Relaxed structures: Pm-3n Mo3Ga(111) on Pbcn Mo2C(101)

2 cells of Mo3Ga(111) on 2 of Mo2C(101), with [10-1] along [10-1]; the film is strained by +0.7% and +0.0% in the plane and −0.2% along its normal. The learned potential PET-MAD placed the film on the substrate, for up to three pairs of terminations. DFT then relaxed up to 6 Å on each side of the interface, with the rest of the substrate held and the rest of the film rigid, and the same atoms of each slab alone.

The interface (28 C, 18 Ga and 110 Mo atoms), relaxed in r2SCAN+rVV10:
156
Lattice="0 7.0287 0 -12.0925 0 0 0 0 38.4" pbc="T T F"
C -8.216 1.522 7.046
C -2.17 1.522 7.046
Mo -9.82 2.809 7.191
Mo -3.774 2.809 7.191
Mo -6.723 2.997 7.266
Mo -0.677 2.997 7.266
C -6.76 5.011 7.32
C -0.714 5.011 7.32
Mo -6.91 0.011 7.709
Mo -0.863 0.011 7.709
Mo -9.688 0.204 7.831
Mo -3.642 0.204 7.831
Mo -8.36 4.959 8.732
Mo -2.313 4.959 8.732
Mo -11.366 4.918 8.848
Mo -5.319 4.918 8.848
C -9.825 3.468 9.064
C -3.778 3.468 9.064
C -11.366 6.984 9.067
C -5.32 6.984 9.067
Mo -11.399 2.04 9.304
Mo -8.299 1.981 9.339
Mo -5.353 2.04 9.304
Mo -2.253 1.981 9.339
Mo -9.813 6.823 10.523
Mo -3.767 6.823 10.523
Mo -6.807 6.833 10.559
Mo -0.76 6.833 10.559
C -6.796 1.877 10.837
C -0.75 1.877 10.837
C -8.326 5.369 10.79
C -2.28 5.369 10.79
Mo -9.811 3.92 11.111
Mo -3.765 3.92 11.111
Mo -6.775 3.964 11.085
Mo -0.728 3.964 11.085
Mo -11.356 1.71 12.298
Mo -8.333 1.744 12.261
Mo -5.31 1.71 12.298
Mo -2.286 1.744 12.261
C -9.809 0.278 12.559
C -3.763 0.278 12.559
C -11.353 3.792 12.559
C -5.307 3.792 12.559
Mo -11.356 5.874 12.819
Mo -5.31 5.874 12.819
Mo -8.333 5.84 12.856
Mo -2.286 5.84 12.856
Mo -9.792 3.639 13.954
Mo -0.758 3.635 14.01
Mo -3.759 3.692 14.018
Mo -6.769 3.64 14.052
C -8.307 2.176 14.331
C -2.307 2.208 14.316
C -6.775 5.735 14.307
C -0.763 5.716 14.311
Mo -0.748 0.772 14.545
Mo -9.822 0.716 14.595
Mo -3.76 0.735 14.64
Mo -6.731 0.793 14.597
Mo -8.421 5.627 15.639
Mo -11.376 5.549 15.78
Mo -5.257 5.593 15.781
Mo -2.273 5.554 15.808
C -9.845 4.105 15.93
C -11.31 0.571 16.079
C -3.806 4.138 16.135
C -5.279 0.593 16.217
Mo -11.37 2.65 16.295
Mo -5.298 2.669 16.289
Mo -8.431 2.543 16.366
Mo -2.328 2.701 16.351
Mo -0.912 0.49 17.303
Mo -6.907 4.632 17.561
C -8.472 6.131 17.64
Mo -3.749 0.356 17.693
Mo -9.932 0.517 17.669
Mo -6.807 0.533 17.676
C -6.837 2.561 17.695
C -0.785 2.509 17.771
Mo -9.791 4.356 17.965
Mo -0.671 4.564 17.971
C -2.205 6.009 18.103
Mo -3.616 4.541 18.251
Mo -2.279 2.205 19.25
Mo -11.409 2.402 19.31
Mo -5.497 5.946 19.471
Mo -6.636 3.145 19.649
Mo -0.533 6.723 19.614
Mo -8.404 5.807 19.66
Ga -4.709 1.42 20.067
Ga -10.914 4.889 20.236
Mo -2.807 6.645 20.677
Mo -10.338 0.59 20.772
Mo -8.841 3.178 20.773
Mo -1.367 4.056 20.805
Mo -7.296 0.587 20.875
Mo -4.38 4.073 20.866
Ga -0.798 1.471 21.533
Ga -6.845 4.942 21.664
Mo -3.3 2.304 22.25
Mo -4.808 6.721 22.244
Mo -6.312 2.293 22.314
Mo -10.862 3.173 22.26
Mo -0.309 5.824 22.264
Mo -9.375 5.852 22.302
Ga -2.812 4.957 22.934
Ga -8.855 1.431 22.952
Mo -2.287 0.529 23.647
Mo -11.367 0.558 23.678
Mo -0.798 3.185 23.664
Mo -8.363 4.043 23.683
Mo -5.294 4.053 23.701
Mo -6.826 6.713 23.698
Ga -4.797 1.42 24.407
Ga -10.881 4.941 24.396
Mo -10.366 2.305 25.096
Mo -7.34 2.307 25.097
Mo -2.805 3.184 25.097
Mo -4.32 5.819 25.096
Mo -1.294 5.821 25.097
Mo -8.851 6.698 25.097
Ga -0.792 1.426 25.807
Ga -6.838 4.941 25.807
Mo -6.357 0.526 26.507
Mo -3.286 0.539 26.507
Mo -4.831 3.211 26.507
Mo -0.31 4.04 26.507
Mo -9.333 4.053 26.507
Mo -10.877 6.726 26.507
Ga -8.858 1.427 27.251
Ga -2.811 4.941 27.251
Mo -11.39 2.299 27.94
Mo -2.294 2.298 27.939
Mo -6.84 3.2 27.937
Mo -8.34 5.813 27.939
Mo -5.344 5.814 27.94
Mo -0.794 6.715 27.937
Ga -4.828 1.427 28.51
Ga -10.874 4.942 28.51
Mo -10.349 0.46 29.387
Mo -7.281 0.612 29.39
Mo -8.945 3.209 29.389
Mo -4.303 3.974 29.387
Mo -1.235 4.126 29.39
Mo -2.899 6.723 29.389
Ga -0.798 1.426 30.053
Ga -6.845 4.94 30.053
Mo -3.335 2.17 30.613
Mo -6.218 2.361 30.616
Mo -10.985 3.265 30.614
Mo -9.382 5.684 30.613
Mo -0.172 5.875 30.616
Mo -4.939 6.779 30.614
Ga -8.865 1.433 31.399
Ga -2.818 4.947 31.399

The strained slab of Pm-3n Mo3Ga(111) alone (18 Ga and 54 Mo atoms), relaxed in r2SCAN+rVV10:
72
Lattice="0 7.0287 0 -12.0925 0 0 0 0 25.6" pbc="T T F"
Mo -2.44 2.051 6.919
Mo -11.704 2.392 6.912
Mo -6.777 3.242 6.924
Mo -8.488 5.565 6.92
Mo -5.66 5.904 6.911
Mo -0.733 6.76 6.923
Ga -4.959 1.382 7.353
Ga -11.007 4.899 7.354
Mo -7.524 0.423 8.06
Mo -10.55 0.602 8.063
Mo -8.888 3.146 8.06
Mo -1.478 3.938 8.06
Mo -4.504 4.115 8.062
Mo -2.841 6.659 8.061
Ga -0.924 1.393 8.999
Ga -6.97 4.907 8.999
Mo -6.46 2.252 9.53
Mo -3.476 2.277 9.528
Mo -10.988 3.171 9.54
Mo -9.522 5.792 9.528
Mo -0.414 5.767 9.531
Mo -4.941 6.685 9.54
Ga -8.986 1.391 10.212
Ga -2.941 4.904 10.212
Mo -11.478 0.489 10.971
Mo -2.47 0.494 10.964
Mo -0.924 3.186 10.969
Mo -8.517 4.009 10.964
Mo -5.432 4.004 10.971
Mo -6.97 6.7 10.969
Ga -4.96 1.396 11.689
Ga -11.006 4.911 11.689
Mo -10.506 2.274 12.375
Mo -7.48 2.276 12.377
Mo -2.944 3.153 12.376
Mo -4.459 5.789 12.375
Mo -1.434 5.791 12.377
Mo -8.99 6.668 12.376
Ga -0.931 1.396 13.087
Ga -6.977 4.91 13.087
Mo -6.496 0.495 13.787
Mo -3.426 0.509 13.787
Mo -4.971 3.181 13.787
Mo -9.472 4.023 13.787
Mo -0.45 4.01 13.787
Mo -11.017 6.695 13.787
Ga -8.997 1.396 14.53
Ga -2.951 4.911 14.53
Mo -11.529 2.269 15.22
Mo -2.434 2.268 15.219
Mo -6.98 3.17 15.217
Mo -8.48 5.782 15.219
Mo -5.483 5.783 15.22
Mo -0.934 6.684 15.217
Ga -4.967 1.397 15.79
Ga -11.014 4.911 15.79
Mo -10.489 0.43 16.667
Mo -7.421 0.581 16.669
Mo -9.085 3.179 16.668
Mo -4.442 3.944 16.667
Mo -1.374 4.096 16.669
Mo -3.038 6.693 16.668
Ga -0.938 1.395 17.333
Ga -6.984 4.91 17.333
Mo -3.475 2.14 17.893
Mo -6.358 2.331 17.896
Mo -11.125 3.234 17.894
Mo -9.521 5.654 17.893
Mo -0.312 5.845 17.896
Mo -5.078 6.749 17.894
Ga -9.004 1.402 18.678
Ga -2.958 4.917 18.678

The interface (28 C, 18 Ga and 110 Mo atoms), relaxed in r2SCAN+rVV10:
156
Lattice="0 7.0287 0 -12.0925 0 0 0 0 38.4" pbc="T T F"
C -8.188 1.471 6.961
C -2.142 1.471 6.961
Mo -6.776 2.897 7.132
Mo -0.73 2.897 7.132
C -6.728 4.933 7.17
C -0.682 4.933 7.17
Mo -6.812 6.962 7.506
Mo -0.766 6.962 7.506
Mo -9.61 0.191 7.647
Mo -3.564 0.191 7.647
Mo -8.371 4.948 8.572
Mo -2.325 4.948 8.572
Mo -11.341 4.888 8.698
Mo -5.294 4.888 8.698
C -9.844 3.489 8.771
C -3.797 3.489 8.771
C -11.332 6.982 8.863
C -5.286 6.982 8.863
Mo -11.36 2.062 9.081
Mo -8.353 2.062 9.078
Mo -5.314 2.062 9.081
Mo -2.307 2.062 9.078
Mo -9.819 6.817 10.315
Mo -6.808 6.837 10.346
Mo -3.772 6.817 10.315
Mo -0.761 6.837 10.346
C -6.804 1.879 10.583
C -0.757 1.879 10.583
C -8.315 5.366 10.596
C -2.269 5.366 10.596
Mo -6.748 3.959 10.849
Mo -0.702 3.959 10.849
Mo -9.8 3.913 10.922
Mo -3.753 3.913 10.922
Mo -8.333 1.744 12.046
Mo -2.286 1.744 12.046
Mo -11.356 1.71 12.083
Mo -5.31 1.71 12.083
C -9.809 0.278 12.344
C -3.763 0.278 12.344
C -11.353 3.792 12.344
C -5.307 3.792 12.344
Mo -8.333 5.84 12.641
Mo -2.286 5.84 12.641
Mo -11.356 5.874 12.604
Mo -5.31 5.874 12.604
Mo -9.812 3.619 13.776
Mo -6.768 3.629 13.825
Mo -0.738 3.633 13.823
Mo -3.789 3.659 13.829
C -8.305 2.185 14.098
C -2.3 2.206 14.084
C -6.77 5.743 14.076
C -0.753 5.714 14.074
Mo -0.772 0.763 14.328
Mo -9.795 0.728 14.377
Mo -6.742 0.809 14.43
Mo -3.78 0.755 14.435
Mo -8.355 5.595 15.448
Mo -11.375 5.493 15.547
Mo -5.288 5.569 15.558
Mo -2.262 5.606 15.587
C -11.37 0.629 15.746
C -9.788 4.111 15.806
C -3.773 4.151 15.892
C -5.296 0.598 15.976
Mo -8.287 2.634 16.146
Mo -2.253 2.733 16.116
Mo -11.298 2.702 16.218
Mo -5.282 2.683 16.208
Mo -9.926 0.223 17.147
Mo -0.769 0.471 17.183
Mo -6.826 0.439 17.417
Mo -3.826 0.417 17.46
Mo -6.796 4.575 17.531
C -0.748 2.571 17.639
C -8.297 6.012 17.551
C -2.196 6.024 17.645
Mo -9.695 4.55 17.845
C -6.905 2.473 17.871
Mo -0.598 4.646 17.882
Mo -3.712 4.665 17.953
Mo -9.106 1.86 18.654
Mo -2.542 2.418 18.738
Mo -5.229 2.697 19.216
Mo -10.996 6.437 19.442
Mo -11.939 2.029 19.451
Mo -5.729 5.619 19.534
Mo -1.762 6.624 19.607
Mo -7.742 3.454 19.794
Ga -4.111 0.523 20.259
Ga -10.293 3.923 20.33
Mo -8.171 5.805 20.733
Mo -6.718 1.281 20.934
Mo -3.618 4.584 20.858
Mo -0.729 4.728 20.894
Mo -9.738 1.2 21.029
Mo -1.961 2.079 21.111
Ga -0.111 0.292 21.695
Ga -6.074 3.919 21.703
Mo -5.649 6.55 22.323
Mo -2.661 6.465 22.349
Mo -4.144 2.127 22.379
Mo -11.694 2.995 22.374
Mo -8.652 3.006 22.389
Mo -10.159 5.649 22.351
Ga -8.156 0.36 23.073
Ga -2.136 3.886 23.106
Mo -10.686 1.244 23.801
Mo -1.625 1.226 23.794
Mo -6.158 2.121 23.789
Mo -7.662 4.79 23.77
Mo -4.641 4.766 23.793
Mo -0.108 5.617 23.772
Ga -4.141 0.359 24.492
Ga -10.185 3.88 24.501
Mo -8.17 2.118 25.206
Mo -3.639 2.997 25.205
Mo -0.614 2.994 25.206
Mo -2.124 5.632 25.206
Mo -9.685 6.511 25.205
Mo -6.66 6.509 25.206
Ga -0.111 0.361 25.917
Ga -6.157 3.875 25.917
Mo -2.606 1.248 26.617
Mo -5.676 1.261 26.616
Mo -10.197 2.09 26.617
Mo -11.722 4.776 26.616
Mo -8.652 4.762 26.617
Mo -4.15 5.604 26.617
Ga -8.177 0.36 27.36
Ga -2.131 3.875 27.36
Mo -0.113 2.101 28.047
Mo -7.66 3.003 28.049
Mo -4.663 3.002 28.049
Mo -6.16 5.615 28.047
Mo -10.709 6.517 28.049
Mo -1.613 6.518 28.049
Ga -4.147 0.36 28.62
Ga -10.193 3.874 28.62
Mo -6.6 1.175 29.499
Mo -9.668 1.327 29.497
Mo -2.218 2.092 29.498
Mo -0.554 4.69 29.499
Mo -3.622 4.841 29.497
Mo -8.264 5.607 29.498
Ga -0.118 0.361 30.163
Ga -6.164 3.876 30.163
Mo -4.258 2.037 30.724
Mo -11.584 2.94 30.726
Mo -8.701 3.131 30.723
Mo -10.304 5.551 30.724
Mo -5.538 6.455 30.726
Mo -2.655 6.646 30.723
Ga -8.184 0.354 31.508
Ga -2.138 3.869 31.508

The interface (28 C, 18 Ga and 110 Mo atoms), relaxed in r2SCAN+rVV10:
156
Lattice="0 7.0287 0 -12.0925 0 0 0 0 38.4" pbc="T T F"
C -8.216 1.522 7.345
C -2.17 1.522 7.345
Mo -9.82 2.809 7.489
Mo -3.774 2.809 7.489
Mo -6.723 2.997 7.565
Mo -0.677 2.997 7.565
C -6.76 5.011 7.618
C -0.714 5.011 7.618
Mo -6.91 0.011 8.007
Mo -0.863 0.011 8.007
Mo -9.688 0.204 8.129
Mo -3.642 0.204 8.129
Mo -8.36 4.959 9.03
Mo -2.313 4.959 9.03
Mo -11.366 4.918 9.146
Mo -5.319 4.918 9.146
C -9.825 3.468 9.363
C -3.778 3.468 9.363
C -11.366 6.984 9.365
C -5.32 6.984 9.365
Mo -11.399 2.04 9.602
Mo -8.299 1.981 9.638
Mo -5.353 2.04 9.602
Mo -2.253 1.981 9.638
Mo -9.813 6.823 10.822
Mo -3.767 6.823 10.822
Mo -6.807 6.833 10.858
Mo -0.76 6.833 10.858
C -6.796 1.877 11.135
C -0.75 1.877 11.135
C -8.326 5.369 11.088
C -2.28 5.369 11.088
Mo -9.811 3.92 11.41
Mo -3.765 3.92 11.41
Mo -6.775 3.964 11.383
Mo -0.728 3.964 11.383
Mo -11.356 1.71 12.596
Mo -8.333 1.744 12.559
Mo -5.31 1.71 12.596
Mo -2.286 1.744 12.559
C -9.809 0.278 12.857
C -3.763 0.278 12.857
C -11.353 3.792 12.857
C -5.307 3.792 12.857
Mo -11.356 5.874 13.117
Mo -5.31 5.874 13.117
Mo -8.333 5.84 13.154
Mo -2.286 5.84 13.154
Mo -6.794 3.646 14.322
Mo -3.766 3.643 14.297
Mo -0.75 3.63 14.316
Mo -9.815 3.685 14.332
C -8.344 2.228 14.622
C -2.27 2.177 14.633
C -6.8 5.741 14.592
C -0.736 5.729 14.586
Mo -9.8 0.738 14.92
Mo -3.763 0.728 14.891
Mo -6.797 0.798 14.884
Mo -0.705 0.784 14.876
Mo -2.299 5.54 15.997
Mo -5.282 5.597 16.017
Mo -8.369 5.658 16.049
Mo -11.391 5.546 16.096
C -3.792 4.1 16.335
C -11.296 0.591 16.397
C -5.314 0.607 16.381
C -9.831 4.162 16.407
Mo -11.376 2.685 16.633
Mo -5.296 2.677 16.633
Mo -8.39 2.639 16.695
Mo -2.308 2.621 16.688
Mo -3.673 0.566 17.702
Mo -0.769 0.347 17.753
Mo -6.824 0.498 17.828
Mo -9.836 0.501 17.93
Mo -6.783 4.538 17.925
C -2.348 5.981 17.997
C -0.76 2.409 18.11
C -6.829 2.504 18.18
C -8.255 6.129 18.167
Mo -0.863 4.496 18.331
Mo -3.915 4.579 18.349
Mo -9.698 4.769 18.409
Ga -10.999 2.781 19.306
Ga -5.109 6.769 19.555
Mo -8.338 2.517 19.699
Mo -5.462 2.657 19.783
Mo -11.568 6.255 19.94
Mo -1.273 1.753 20.032
Mo -2.398 6.1 20.053
Mo -7.325 5.345 20.155
Ga -9.175 0.111 20.696
Ga -3.067 3.531 20.673
Mo -9.633 4.265 21.318
Mo -0.477 4.379 21.329
Mo -6.611 0.872 21.368
Mo -3.536 0.882 21.392
Mo -5.089 5.134 21.45
Mo -11.223 1.655 21.51
Ga -7.118 3.437 22.058
Ga -1.042 6.968 22.162
Mo -9.099 1.724 22.816
Mo -4.584 2.592 22.801
Mo -1.563 2.608 22.806
Mo -3.045 5.224 22.818
Mo -10.606 6.077 22.79
Mo -7.613 6.098 22.79
Ga -11.129 3.48 23.514
Ga -5.082 6.989 23.488
Mo -11.616 0.846 24.219
Mo -2.567 0.85 24.239
Mo -7.081 1.721 24.22
Mo -8.607 4.353 24.226
Mo -5.593 4.361 24.209
Mo -1.03 5.226 24.228
Ga -3.056 3.472 24.937
Ga -9.102 6.986 24.937
Mo -5.074 1.714 25.647
Mo -9.605 2.593 25.646
Mo -0.538 2.591 25.648
Mo -11.12 5.229 25.647
Mo -6.584 6.105 25.648
Mo -3.559 6.107 25.646
Ga -7.087 3.472 26.358
Ga -1.041 6.986 26.358
Mo -10.641 0.857 27.043
Mo -7.555 0.853 27.044
Mo -3.059 1.677 27.045
Mo -4.595 4.372 27.043
Mo -1.509 4.367 27.044
Mo -9.105 5.192 27.045
Ga -11.113 3.47 27.804
Ga -5.067 6.984 27.804
Mo -1.028 1.705 28.503
Mo -8.594 2.605 28.507
Mo -5.584 2.587 28.505
Mo -7.074 5.219 28.503
Mo -11.63 6.101 28.505
Mo -2.548 6.119 28.507
Ga -3.05 3.472 29.005
Ga -9.097 6.986 29.005
Mo -6.628 0.768 29.936
Mo -3.588 0.915 29.936
Mo -11.031 1.701 29.94
Mo -0.582 4.282 29.936
Mo -9.634 4.43 29.936
Mo -4.984 5.215 29.94
Ga -7.082 3.474 30.606
Ga -1.036 6.989 30.606
Mo -8.894 1.595 31.101
Mo -1.735 2.479 31.1
Mo -4.56 2.824 31.099
Mo -2.848 5.109 31.101
Mo -7.781 5.993 31.1
Mo -10.606 6.338 31.099

The strained slab of Pm-3n Mo3Ga(111) alone (18 Ga and 54 Mo atoms), relaxed in r2SCAN+rVV10:
72
Lattice="0 7.0287 0 -12.0925 0 0 0 0 25.6" pbc="T T F"
Ga -5.086 0.012 6.951
Ga -11.133 3.528 6.951
Mo -1.188 1.746 7.711
Mo -8.561 2.52 7.742
Mo -5.582 2.761 7.697
Mo -7.234 5.262 7.712
Mo -2.516 6.033 7.742
Mo -11.628 6.275 7.697
Ga -3.084 3.507 8.242
Ga -9.13 7.023 8.241
Mo -3.494 0.845 8.91
Mo -6.57 0.976 8.921
Mo -11.212 1.741 8.921
Mo -9.54 4.36 8.91
Mo -0.524 4.49 8.922
Mo -5.165 5.255 8.921
Ga -1.046 0.009 9.769
Ga -7.092 3.523 9.769
Mo -9.103 1.747 10.364
Mo -4.566 2.648 10.383
Mo -1.565 2.641 10.382
Mo -3.057 5.261 10.364
Mo -10.612 6.162 10.382
Mo -7.611 6.155 10.381
Ga -5.08 0.003 11.054
Ga -11.126 3.517 11.054
Mo -11.616 0.891 11.81
Mo -2.58 0.898 11.807
Mo -7.099 1.742 11.808
Mo -8.626 4.413 11.807
Mo -5.569 4.405 11.811
Mo -1.053 5.256 11.809
Ga -9.112 0.002 12.519
Ga -3.065 3.516 12.519
Mo -5.084 1.759 13.229
Mo -9.615 2.638 13.228
Mo -0.548 2.636 13.229
Mo -11.13 5.273 13.229
Mo -6.594 6.15 13.229
Mo -3.568 6.152 13.228
Ga -1.05 0.002 13.939
Ga -7.096 3.517 13.939
Mo -10.65 0.902 14.625
Mo -7.565 0.898 14.625
Mo -3.068 1.722 14.627
Mo -4.604 4.417 14.625
Mo -1.518 4.412 14.625
Mo -9.115 5.237 14.627
Ga -5.076 0 15.385
Ga -11.123 3.514 15.385
Mo -1.037 1.749 16.085
Mo -8.603 2.65 16.088
Mo -5.593 2.631 16.086
Mo -7.083 5.264 16.085
Mo -11.64 6.146 16.086
Mo -2.557 6.164 16.088
Ga -9.106 0.002 16.586
Ga -3.06 3.516 16.586
Mo -6.638 0.813 17.518
Mo -3.598 0.96 17.518
Mo -11.04 1.745 17.521
Mo -0.591 4.327 17.518
Mo -9.644 4.474 17.518
Mo -4.994 5.26 17.521
Ga -1.045 0.005 18.188
Ga -7.091 3.519 18.188
Mo -8.903 1.639 18.683
Mo -1.744 2.524 18.682
Mo -4.569 2.869 18.68
Mo -2.857 5.154 18.683
Mo -7.791 6.038 18.682
Mo -10.616 6.383 18.68
